Relaxed surfaces of Mg2Rh3Si (R-3m)

Miller indices refer to the conventional cell with roughly a = 5.2 Å, c = 11.5 Å. A slab's termination, or an adsorbate's site, needn't be the most stable one. Unless it was free, the lattice is the bulk crystal's, which may come from another functional.

A (20-25) slab (28 Mg, 42 Rh and 14 Si atoms), relaxed in r2SCAN:
84
Lattice="5.3705 0 0 0 21.3268 0 0 0 25.5185" pbc="T T F"
Si 0 0.235 7.163
Mg 2.685 14.813 7.634
Mg 0 4.14 7.662
Rh 1.416 1.839 8.042
Rh 3.955 1.839 8.042
Rh 0 7.254 8.136
Rh 1.322 12.507 8.109
Rh 4.048 12.507 8.109
Rh 2.685 17.83 8.071
Mg 2.685 20.448 8.526
Mg 0 9.836 8.664
Si 2.685 3.69 8.815
Si 0 14.171 8.928
Mg 0 18.478 8.916
Mg 2.685 7.851 9.012
Rh 0 21.322 9.437
Rh 1.322 5.433 9.598
Rh 4.048 5.433 9.598
Rh 2.685 10.841 9.556
Rh 1.342 16.069 9.56
Rh 4.028 16.069 9.56
Mg 0 2.7 10.223
Mg 2.685 13.468 10.252
Si 0 7.307 10.393
Si 2.685 17.911 10.352
Mg 2.685 1.054 10.534
Mg 0 11.784 10.619
Rh 1.341 9.135 11.127
Rh 4.03 9.135 11.127
Rh 1.352 19.756 11.09
Rh 4.018 19.756 11.09
Rh 2.685 3.774 11.207
Rh 0 14.533 11.271
Mg 0 17.16 11.749
Mg 2.685 6.417 11.811
Si 0 0.246 11.868
Si 2.685 10.982 11.898
Mg 0 4.719 12.174
Mg 2.685 15.424 12.214
Rh 1.348 2.041 12.727
Rh 4.022 2.041 12.727
Rh 0 7.413 12.759
Rh 1.348 12.784 12.792
Rh 4.022 12.784 12.792
Rh 2.685 18.076 12.759
Mg 0 10.106 13.345
Mg 2.685 20.728 13.305
Si 2.685 3.843 13.621
Si 0 14.58 13.65
Mg 2.685 8.408 13.708
Mg 0 18.992 13.77
Rh 0 0.292 14.247
Rh 2.685 11.051 14.312
Rh 1.341 5.691 14.391
Rh 4.03 5.691 14.391
Rh 1.352 16.396 14.428
Rh 4.018 16.396 14.428
Mg 0 3.041 14.899
Mg 2.685 13.772 14.985
Si 0 7.518 15.126
Si 2.685 18.241 15.167
Mg 2.685 1.357 15.267
Mg 0 12.126 15.296
Rh 1.322 9.392 15.921
Rh 4.048 9.392 15.921
Rh 2.685 3.984 15.962
Rh 1.342 20.083 15.958
Rh 4.028 20.083 15.958
Rh 0 14.831 16.082
Mg 2.685 6.974 16.506
Si 0 0.654 16.59
Mg 0 17.675 16.602
Si 2.685 11.135 16.703
Mg 0 4.99 16.855
Mg 2.685 15.704 16.992
Rh 1.322 2.318 17.409
Rh 4.048 2.318 17.409
Rh 0 7.572 17.382
Rh 2.685 18.322 17.448
Rh 1.416 12.986 17.476
Rh 3.955 12.986 17.476
Mg 2.685 0.012 17.884
Mg 0 10.685 17.857
Si 0 14.59 18.356

A (01-15) slab (24 Mg, 36 Rh and 12 Si atoms), relaxed in r2SCAN:
72
Lattice="8.9835 0 0 -3.2105 10.2499 0 0 0 26.2582" pbc="T T F"
Rh 1.413 3.284 7.324
Mg 5.871 1.831 8.024
Mg 4.17 6.92 8.048
Si 1.91 9.032 8.18
Rh -0.191 1.38 8.326
Rh -1.026 3.862 8.331
Si 3.312 3.871 8.27
Rh -1.849 6.505 8.315
Rh -2.572 8.995 8.287
Mg 2.544 0.955 8.448
Mg 0.961 5.789 8.455
Rh 5.485 4.563 8.862
Rh 4 9.645 8.962
Mg -0.561 8.271 9.859
Rh 4.781 0.133 10.012
Mg 0.977 3.131 9.97
Rh 2.315 7.716 10.029
Si 0.357 0.073 10.147
Rh 4.1 2.648 10.119
Si -1.376 5.225 10.158
Rh 3.201 5.255 10.163
Mg 7.033 2.162 10.446
Mg 5.418 7.363 10.424
Rh 2.445 0.725 11.199
Rh 0.747 5.896 11.197
Mg 5.24 4.473 11.81
Mg 3.601 9.55 11.794
Si 4.545 1.4 12.099
Si 2.843 6.551 12.132
Rh 0.036 1.406 12.157
Rh -0.829 3.964 12.154
Rh -1.644 6.526 12.163
Rh -2.395 9.106 12.176
Mg 2.227 3.505 12.368
Mg 0.544 8.613 12.36
Rh 6.594 2.02 13.141
Rh 4.922 7.215 13.117
Mg 1.989 0.622 13.898
Mg 0.305 5.73 13.89
Rh 4.927 0.128 14.082
Si -0.311 2.684 14.127
Rh 4.176 2.709 14.095
Rh 3.361 5.271 14.105
Rh 2.496 7.829 14.101
Si -2.012 7.835 14.159
Mg 6.276 4.762 14.448
Mg 4.704 9.934 14.465
Rh 1.785 3.339 15.062
Rh 0.087 8.51 15.059
Mg 6.098 1.872 15.834
Mg 4.482 7.072 15.812
Rh -0.668 3.98 16.095
Si 3.908 4.01 16.1
Rh -1.568 6.587 16.139
Si 2.176 9.162 16.112
Rh 0.217 1.518 16.229
Rh -2.248 9.102 16.246
Mg 1.555 6.104 16.289
Mg 3.093 0.964 16.399
Rh 4.305 9.84 17.296
Rh 6.03 4.672 17.396
Mg 1.572 3.446 17.803
Mg -0.012 8.28 17.81
Rh 4.381 2.73 17.943
Rh 3.558 5.373 17.927
Rh 2.723 7.855 17.932
Rh 5.104 0.239 17.971
Si -0.78 5.364 17.989
Si 0.622 0.203 18.078
Mg 7.346 2.315 18.21
Mg 5.645 7.404 18.234
Rh 1.119 5.951 18.934
